Relaxed structures from a DFT study of the reaction SiMe3(NMe2) → SiMe3* + NMe2* (dissociative adsorption) on bare hexagonal La2O3(0001)

They can include metastable forms and reference structures, such as a clean host or a free molecule. Learned potentials proposed many of the starting structures, and made any amorphous part.

A slab (C5H15La36NO54Si), relaxed in r2SCAN+rVV10 with the first 45 atoms held:
112
Lattice="11.7859 0 0 -5.893 10.2069 0 0 0 30" pbc="T T F"
O 1.963 1.134 6
O 5.891 1.134 6
O 9.82 1.134 6
O -0.001 4.536 6
O 3.927 4.536 6
O 7.856 4.536 6
O -1.966 7.938 6
O 1.963 7.938 6
O 5.891 7.938 6
La -0.001 2.267 6.603
La 3.928 2.267 6.603
La 7.856 2.267 6.603
La -1.965 5.67 6.603
La 1.963 5.67 6.603
La 5.892 5.67 6.603
La -3.93 9.072 6.603
La -0.001 9.072 6.603
La 3.928 9.072 6.603
O 3.926 0 8.106
O 7.855 0 8.106
O 11.784 0 8.106
O 1.962 3.402 8.106
O 5.891 3.402 8.106
O 9.819 3.402 8.106
O -0.002 6.805 8.106
O 3.926 6.805 8.106
O 7.855 6.805 8.106
La 1.96 1.131 9.585
La 5.888 1.131 9.585
La 9.817 1.131 9.585
La -0.005 4.533 9.585
La 3.924 4.533 9.585
La 7.853 4.533 9.585
La -1.969 7.936 9.585
La 1.96 7.936 9.585
La 5.888 7.936 9.585
O -0.004 2.265 10.241
O 3.924 2.265 10.241
O 7.853 2.265 10.241
O -1.968 5.668 10.241
O 1.96 5.668 10.241
O 5.889 5.668 10.241
O -3.933 9.07 10.241
O -0.004 9.07 10.241
O 3.924 9.07 10.241
O 1.96 1.132 12.004
O 5.884 1.128 12.033
O 9.821 1.125 12.026
O -0.003 4.536 12.035
O 3.921 4.532 12.03
O 7.855 4.536 12.027
O -1.963 7.936 12.034
O 1.959 7.938 12.027
O 5.883 7.938 12.03
La 0.003 2.259 12.674
La 3.913 2.26 12.675
La 7.856 2.259 12.672
La -1.967 5.67 12.681
La 1.962 5.678 12.696
La 5.886 5.671 12.675
La -3.933 9.078 12.677
La 0.004 9.066 12.7
La 3.915 9.066 12.699
O 0.025 0.011 14.149
O 3.883 0.01 14.151
O 7.859 0.039 14.151
O 1.958 3.371 14.151
O 5.896 3.406 14.178
O 9.816 3.385 14.165
O -0.007 6.794 14.169
O 3.946 6.781 14.162
O 7.843 6.807 14.171
La 9.816 1.147 15.635
La 5.894 1.155 15.635
La -0.012 4.514 15.63
La 3.938 4.526 15.642
La 5.901 7.925 15.64
La 1.961 1.128 15.667
La 7.845 4.529 15.664
La -1.984 7.936 15.655
La 1.945 7.924 15.798
O -0.032 9.103 16.217
O 3.946 9.087 16.232
O -0.007 2.264 16.272
O 3.93 2.268 16.274
O 7.855 2.267 16.295
O 1.961 5.624 16.254
O -1.971 5.651 16.254
O 5.888 5.668 16.294
O -3.935 9.063 16.282
H -1.284 6.791 18.152
H 2.581 9.925 18.249
H 4.017 8.057 18.422
H 1.338 5.026 18.457
H -1.056 8.523 18.546
H 3.378 6.425 18.688
N 1.94 7.97 18.7
H 0.885 9.797 18.744
C -1.009 7.505 18.938
C 1.892 9.421 18.933
C 3.293 7.469 18.991
C 1.025 5.27 19.477
Si 0.685 7.098 19.613
H 0.126 4.698 19.717
H -1.756 7.407 19.73
H 2.185 9.688 19.958
H 3.552 7.548 20.058
H 1.816 4.944 20.156
C 0.754 7.627 21.409
H 0.43 8.661 21.547
H 1.756 7.53 21.833
H 0.088 6.995 22.003

A slab (C5H15La36NO54Si), relaxed in r2SCAN+rVV10 with the first 45 atoms held:
112
Lattice="11.7859 0 0 -5.893 10.2069 0 0 0 30" pbc="T T F"
O 1.963 1.134 6
O 5.891 1.134 6
O 9.82 1.134 6
O -0.001 4.536 6
O 3.927 4.536 6
O 7.856 4.536 6
O -1.966 7.938 6
O 1.963 7.938 6
O 5.891 7.938 6
La -0.001 2.267 6.603
La 3.928 2.267 6.603
La 7.856 2.267 6.603
La -1.965 5.67 6.603
La 1.963 5.67 6.603
La 5.892 5.67 6.603
La -3.93 9.072 6.603
La -0.001 9.072 6.603
La 3.928 9.072 6.603
O 3.926 0 8.106
O 7.855 0 8.106
O 11.784 0 8.106
O 1.962 3.402 8.106
O 5.891 3.402 8.106
O 9.819 3.402 8.106
O -0.002 6.805 8.106
O 3.926 6.805 8.106
O 7.855 6.805 8.106
La 1.96 1.131 9.585
La 5.888 1.131 9.585
La 9.817 1.131 9.585
La -0.005 4.533 9.585
La 3.924 4.533 9.585
La 7.853 4.533 9.585
La -1.969 7.936 9.585
La 1.96 7.936 9.585
La 5.888 7.936 9.585
O -0.004 2.265 10.241
O 3.924 2.265 10.241
O 7.853 2.265 10.241
O -1.968 5.668 10.241
O 1.96 5.668 10.241
O 5.889 5.668 10.241
O -3.933 9.07 10.241
O -0.004 9.07 10.241
O 3.924 9.07 10.241
O 1.947 1.121 11.998
O 5.894 1.126 12.04
O 9.818 1.14 12.024
O 0.009 4.532 12.027
O 3.921 4.542 12.042
O 7.85 4.531 12.027
O -1.967 7.945 12.035
O 1.951 7.929 12.034
O 5.896 7.938 12.021
La 0.004 2.261 12.674
La 3.905 2.253 12.671
La 7.859 2.262 12.679
La -1.962 5.668 12.673
La 1.958 5.674 12.702
La 5.889 5.678 12.674
La -3.934 9.079 12.679
La 0.001 9.065 12.703
La 3.918 9.068 12.693
O 3.869 0.04 14.139
O 1.97 3.313 14.138
O 7.893 0.026 14.153
O -1.95 3.441 14.177
O 5.869 3.399 14.187
O -3.913 6.781 14.186
O -0.042 6.766 14.155
O 3.982 6.839 14.163
O 5.862 10.2 14.168
La 5.896 1.163 15.632
La -0.033 4.518 15.639
La 3.969 4.502 15.625
La -2.003 7.927 15.641
La 1.966 1.141 15.667
La 9.818 1.125 15.654
La 7.866 4.554 15.68
La 5.864 7.939 15.669
La 1.941 7.913 15.776
O 1.991 5.611 16.14
O -0.034 9.093 16.149
O -0.01 2.268 16.28
O 3.939 2.257 16.316
O 7.863 2.283 16.253
O -1.959 5.677 16.343
O 5.89 5.67 16.302
O -3.949 9.072 16.259
O 3.911 9.083 16.328
H 7.523 0.138 18.011
H -1.735 9.262 18.267
H 1.522 5.352 18.425
H -1.584 7.497 18.447
H 3.392 6.795 18.462
H -0.131 5.963 18.592
N 1.395 7.43 18.68
H 6.18 0.897 18.873
C -1.403 8.462 18.932
H 3.21 8.497 18.89
C 6.983 0.157 18.96
C 0.895 6.074 18.952
C 2.809 7.499 19.069
Si 0.393 8.691 19.423
H 7.676 0.533 19.717
H -2.049 8.485 19.813
H 0.913 5.834 20.026
H 2.967 7.228 20.123
C 0.484 8.535 21.291
H 0.057 7.595 21.65
H 1.508 8.604 21.664
H -0.086 9.345 21.755

A slab (C5H15La36NO54Si), relaxed in r2SCAN+rVV10 with the first 45 atoms held:
112
Lattice="11.7859 0 0 -5.893 10.2069 0 0 0 30" pbc="T T F"
O 1.963 1.134 6
O 5.892 1.134 6
O 9.82 1.134 6
O -0.001 4.536 6
O 3.927 4.536 6
O 7.856 4.536 6
O -1.966 7.938 6
O 1.963 7.938 6
O 5.892 7.938 6
La -0.001 2.267 6.603
La 3.928 2.267 6.603
La 7.856 2.267 6.603
La -1.965 5.67 6.603
La 1.963 5.67 6.603
La 5.892 5.67 6.603
La -3.93 9.072 6.603
La -0.001 9.072 6.603
La 3.928 9.072 6.603
O 3.926 0 8.106
O 7.855 0 8.106
O 11.784 0 8.106
O 1.962 3.402 8.106
O 5.891 3.402 8.106
O 9.82 3.402 8.106
O -0.002 6.805 8.106
O 3.926 6.805 8.106
O 7.855 6.805 8.106
La 1.96 1.131 9.585
La 5.888 1.131 9.585
La 9.817 1.131 9.585
La -0.005 4.533 9.585
La 3.924 4.533 9.585
La 7.853 4.533 9.585
La -1.969 7.936 9.585
La 1.96 7.936 9.585
La 5.888 7.936 9.585
O -0.004 2.265 10.241
O 3.924 2.265 10.241
O 7.853 2.265 10.241
O -1.968 5.668 10.241
O 1.96 5.668 10.241
O 5.889 5.668 10.241
O -3.933 9.07 10.241
O -0.004 9.07 10.241
O 3.924 9.07 10.241
O 1.959 1.131 12.004
O 5.89 1.125 12.03
O 9.82 1.129 12.029
O -0.001 4.532 12.034
O 3.923 4.537 12.036
O 7.849 4.534 12.026
O -1.965 7.943 12.025
O 1.958 7.936 12.029
O 5.885 7.935 12.033
La 0.006 2.258 12.674
La 3.917 2.259 12.677
La 7.853 2.261 12.675
La -1.966 5.674 12.673
La 1.959 5.676 12.7
La 5.886 5.668 12.679
La -3.931 9.08 12.673
La 0.003 9.063 12.698
La 3.915 9.066 12.695
O 3.897 0.015 14.146
O 1.969 3.358 14.149
O -0.043 6.785 14.15
O 0.019 0.005 14.151
O 7.866 0.03 14.167
O 5.894 3.387 14.176
O 9.806 3.401 14.179
O -3.917 6.81 14.163
O 3.934 6.802 14.169
La 5.894 1.147 15.641
La 9.814 1.145 15.645
La -0.028 4.526 15.632
La -1.983 7.927 15.634
La 5.91 7.94 15.63
La 1.963 1.134 15.668
La 3.933 4.52 15.651
La 7.861 4.526 15.668
La 1.979 7.928 15.798
O 1.946 5.625 16.215
O -0.03 9.082 16.23
O -0.008 2.269 16.273
O 3.931 2.267 16.28
O 7.853 2.264 16.301
O -1.972 5.668 16.296
O 5.905 5.675 16.255
O -3.931 9.069 16.272
O 3.96 9.09 16.26
H 4.572 5.704 18.154
H -0.08 7.466 18.24
H 0.809 9.648 18.423
H 2.96 5.029 18.543
H 4.78 8.855 18.471
H 0.883 6.065 18.733
N 1.929 7.896 18.699
H 2.54 9.916 18.697
C 3.816 5.582 18.939
C 0.7 7.123 18.926
C 1.679 9.316 18.995
C 4.717 8.463 19.491
Si 3.31 7.247 19.616
H 4.274 4.984 19.731
H 5.662 7.975 19.742
H 0.318 7.237 19.95
H 1.476 9.497 20.062
H 4.594 9.311 20.168
C 2.81 7.036 21.41
H 2.083 6.231 21.541
H 2.382 7.947 21.835
H 3.688 6.78 22.009

A slab (C5H15La36NO54Si), relaxed in r2SCAN+rVV10 with the first 45 atoms held:
112
Lattice="11.7859 0 0 -5.893 10.2069 0 0 0 30" pbc="T T F"
O 1.963 1.134 6
O 5.891 1.134 6
O 9.82 1.134 6
O -0.001 4.536 6
O 3.927 4.536 6
O 7.856 4.536 6
O -1.966 7.938 6
O 1.963 7.938 6
O 5.891 7.938 6
La -0.001 2.267 6.603
La 3.928 2.267 6.603
La 7.856 2.267 6.603
La -1.965 5.67 6.603
La 1.963 5.67 6.603
La 5.892 5.67 6.603
La -3.93 9.072 6.603
La -0.001 9.072 6.603
La 3.928 9.072 6.603
O 3.926 0 8.106
O 7.855 0 8.106
O 11.784 0 8.106
O 1.962 3.402 8.106
O 5.891 3.402 8.106
O 9.819 3.402 8.106
O -0.002 6.805 8.106
O 3.926 6.805 8.106
O 7.855 6.805 8.106
La 1.96 1.131 9.585
La 5.888 1.131 9.585
La 9.817 1.131 9.585
La -0.005 4.533 9.585
La 3.924 4.533 9.585
La 7.853 4.533 9.585
La -1.969 7.936 9.585
La 1.96 7.936 9.585
La 5.888 7.936 9.585
O -0.004 2.265 10.241
O 3.924 2.265 10.241
O 7.853 2.265 10.241
O -1.968 5.668 10.241
O 1.96 5.668 10.241
O 5.889 5.668 10.241
O -3.933 9.07 10.241
O -0.004 9.07 10.241
O 3.924 9.07 10.241
O 1.93 1.086 11.961
O 9.819 1.151 12.015
O 7.859 4.535 12.048
O -1.982 7.936 12.003
O 5.92 7.962 11.97
O 5.916 1.119 12.054
O 0.001 4.548 12.09
O 3.911 4.558 12.119
O 1.941 7.907 12.094
La 3.877 2.216 12.676
La 0.023 2.257 12.687
La 7.87 2.259 12.66
La -1.972 5.691 12.694
La 5.899 5.726 12.661
La -3.919 9.073 12.674
La -0.035 9.057 12.707
La 3.934 9.069 12.701
La 1.949 5.661 12.765
O 3.875 0.032 14.106
O 1.983 3.045 14.084
O 5.88 3.402 14.233
O 9.804 3.355 14.239
O 7.794 6.836 14.185
O -0.203 6.903 14.182
O 4.23 7.036 14.176
O 7.991 0.03 14.255
O 5.769 10.184 14.265
O 2.057 5.587 15.377
La 9.818 1.236 15.637
La 4.064 4.454 15.571
La 1.954 1.171 15.712
La 5.91 1.176 15.655
La 7.828 4.511 15.678
La -0.079 4.602 15.742
La -1.978 7.921 15.73
La 5.954 7.891 15.651
La 1.795 7.857 15.766
O -0.042 9.166 16.17
O -0.024 2.327 16.324
O 3.946 2.276 16.336
O 7.859 2.275 16.345
O -2.074 5.642 16.276
O 5.897 5.652 16.344
O -3.92 9.078 16.282
O 3.899 9.059 16.774
N 0.671 6.595 17.665
H 1.862 4.848 17.755
H -0.59 8.203 18.176
C 1.078 5.374 18.32
Si 3.979 9.126 18.426
H -0.448 0.952 18.528
H 0.24 4.651 18.481
C -0.32 7.206 18.538
H -1.236 6.593 18.632
H -5.386 9.678 18.555
H 8.178 0.723 18.675
H 5.022 6.863 18.682
H 3.262 6.802 18.82
H 1.532 9.335 18.78
C 5.474 10.137 18.923
C 4.148 7.386 19.086
C 2.413 9.917 19.07
H 1.485 5.533 19.333
H 0.061 7.349 19.564
H 5.553 10.206 20.011
H 4.232 7.375 20.176
H 2.415 9.984 20.161

A slab (C5H15La36NO54Si), relaxed in r2SCAN+rVV10 with the first 45 atoms held:
112
Lattice="11.7859 0 0 -5.893 10.2069 0 0 0 30" pbc="T T F"
O 1.963 1.134 6
O 5.891 1.134 6
O 9.82 1.134 6
O -0.001 4.536 6
O 3.927 4.536 6
O 7.856 4.536 6
O -1.966 7.938 6
O 1.963 7.938 6
O 5.891 7.938 6
La -0.001 2.267 6.603
La 3.928 2.267 6.603
La 7.856 2.267 6.603
La -1.965 5.67 6.603
La 1.963 5.67 6.603
La 5.892 5.67 6.603
La -3.93 9.072 6.603
La -0.001 9.072 6.603
La 3.928 9.072 6.603
O 3.926 0 8.106
O 7.855 0 8.106
O 11.784 0 8.106
O 1.962 3.402 8.106
O 5.891 3.402 8.106
O 9.819 3.402 8.106
O -0.002 6.805 8.106
O 3.926 6.805 8.106
O 7.855 6.805 8.106
La 1.96 1.131 9.585
La 5.888 1.131 9.585
La 9.817 1.131 9.585
La -0.005 4.533 9.585
La 3.924 4.533 9.585
La 7.853 4.533 9.585
La -1.969 7.936 9.585
La 1.96 7.936 9.585
La 5.888 7.936 9.585
O -0.004 2.265 10.241
O 3.924 2.265 10.241
O 7.853 2.265 10.241
O -1.968 5.668 10.241
O 1.96 5.668 10.241
O 5.889 5.668 10.241
O -3.933 9.07 10.241
O -0.004 9.07 10.241
O 3.924 9.07 10.241
O 1.902 1.138 11.971
O 9.863 1.143 11.959
O -0.022 4.517 12.005
O 3.935 4.558 12.044
O 5.896 7.917 12.025
O 5.898 1.114 12.12
O 7.863 4.543 12.054
O -1.956 7.923 12.116
O 1.937 7.942 12.072
La 7.914 2.241 12.669
La -0.009 2.273 12.674
La 3.863 2.257 12.678
La -1.95 5.647 12.706
La 1.941 5.656 12.693
La 5.895 5.675 12.666
La -3.936 9.098 12.696
La 3.928 9.085 12.707
La 0 9.064 12.752
O 3.603 0.219 14.103
O 8.252 0.168 14.173
O 9.802 3.3 14.178
O 1.968 3.411 14.152
O 5.887 3.383 14.238
O 0.074 6.548 14.204
O 7.76 6.817 14.239
O 3.919 6.874 14.303
O 5.818 10.088 14.266
O -0.002 9.197 15.233
La 5.865 1.295 15.575
La 1.992 1.106 15.714
La 9.795 1.203 15.687
La 0.005 4.512 15.711
La 3.923 4.547 15.695
La 7.815 4.52 15.679
La -1.926 7.878 15.742
La 5.989 7.877 15.656
La 1.81 7.808 15.78
O -2.022 5.597 16.201
O 0.011 2.254 16.279
O 5.887 5.657 16.346
O -3.886 9.03 16.341
O 3.933 2.29 16.353
O 7.821 2.276 16.366
O 1.983 5.594 16.369
O 3.887 9.023 16.8
N -0.044 7.757 17.582
H -1.308 9.53 17.739
H 0.435 9.822 17.841
C -0.344 9.076 18.094
H 0.166 5.795 18.297
H 6.658 8.784 18.378
Si 4.141 9.074 18.43
H 10.832 1.244 18.536
C -0.305 6.74 18.589
H 5.822 7.231 18.592
H 9.068 1.154 18.72
H -1.376 6.532 18.753
C 5.796 8.298 18.848
H 2.702 7.104 18.94
C 10.014 0.66 18.976
H -0.427 9.099 19.189
H 1.864 8.602 19.338
C 2.837 8.11 19.351
H 0.128 6.998 19.568
H 5.949 8.357 19.93
H 10.123 0.735 20.061
H 3.134 7.997 20.397

A slab (C5H15La36NO54Si), relaxed in r2SCAN+rVV10 with the first 45 atoms held:
112
Lattice="11.7859 0 0 -5.893 10.2069 0 0 0 30" pbc="T T F"
O 1.963 1.134 6
O 5.892 1.134 6
O 9.82 1.134 6
O -0.001 4.536 6
O 3.927 4.536 6
O 7.856 4.536 6
O -1.966 7.938 6
O 1.963 7.938 6
O 5.892 7.938 6
La -0.001 2.267 6.603
La 3.928 2.267 6.603
La 7.856 2.267 6.603
La -1.965 5.67 6.603
La 1.963 5.67 6.603
La 5.892 5.67 6.603
La -3.93 9.072 6.603
La -0.001 9.072 6.603
La 3.928 9.072 6.603
O 3.926 0 8.106
O 7.855 0 8.106
O 11.784 0 8.106
O 1.962 3.402 8.106
O 5.891 3.402 8.106
O 9.82 3.402 8.106
O -0.002 6.805 8.106
O 3.926 6.805 8.106
O 7.855 6.805 8.106
La 1.96 1.131 9.585
La 5.888 1.131 9.585
La 9.817 1.131 9.585
La -0.005 4.533 9.585
La 3.924 4.533 9.585
La 7.853 4.533 9.585
La -1.969 7.936 9.585
La 1.96 7.936 9.585
La 5.888 7.936 9.585
O -0.004 2.265 10.241
O 3.924 2.265 10.241
O 7.853 2.265 10.241
O -1.968 5.668 10.241
O 1.96 5.668 10.241
O 5.889 5.668 10.241
O -3.933 9.07 10.241
O -0.004 9.07 10.241
O 3.924 9.07 10.241
O 1.903 1.138 11.971
O 9.862 1.142 11.958
O -0.023 4.518 12.006
O 3.934 4.557 12.044
O 5.896 7.918 12.024
O 5.898 1.114 12.122
O 7.864 4.543 12.054
O -1.956 7.923 12.116
O 1.938 7.942 12.073
La 7.915 2.241 12.669
La -0.009 2.272 12.674
La 3.863 2.256 12.677
La -1.95 5.647 12.706
La 1.942 5.655 12.691
La 5.894 5.675 12.666
La -3.936 9.098 12.696
La 3.929 9.086 12.706
La 0 9.063 12.753
O 3.603 0.218 14.103
O 8.252 0.166 14.173
O 9.804 3.297 14.177
O 1.966 3.41 14.15
O 5.888 3.388 14.238
O 0.076 6.551 14.203
O 7.757 6.815 14.239
O 3.926 6.871 14.304
O 5.818 10.092 14.265
O -0.003 9.198 15.236
La 5.865 1.296 15.57
La 1.991 1.106 15.714
La 9.795 1.204 15.686
La 0.006 4.512 15.706
La 3.924 4.549 15.695
La 7.814 4.52 15.679
La -1.926 7.88 15.744
La 5.988 7.875 15.656
La 1.809 7.809 15.78
O -2.021 5.598 16.199
O 0.011 2.255 16.282
O -3.887 9.031 16.34
O 3.933 2.29 16.351
O 7.819 2.276 16.363
O 1.982 5.593 16.366
O 5.887 5.657 16.352
O 3.886 9.024 16.8
N -0.039 7.756 17.585
H -1.318 9.519 17.755
H 0.423 9.825 17.84
C -0.346 9.073 18.1
H 0.176 5.794 18.293
H 6.659 8.79 18.38
Si 4.143 9.079 18.43
H 10.835 1.249 18.528
C -0.297 6.737 18.589
H 5.824 7.236 18.595
H 9.072 1.161 18.721
H -1.367 6.526 18.755
C 5.797 8.303 18.85
C 10.019 0.667 18.973
H 2.716 7.107 18.957
H -0.419 9.094 19.195
H 1.862 8.602 19.328
C 2.839 8.119 19.355
H 0.138 6.994 19.567
H 5.95 8.364 19.931
H 10.133 0.743 20.057
H 3.129 8.023 20.405
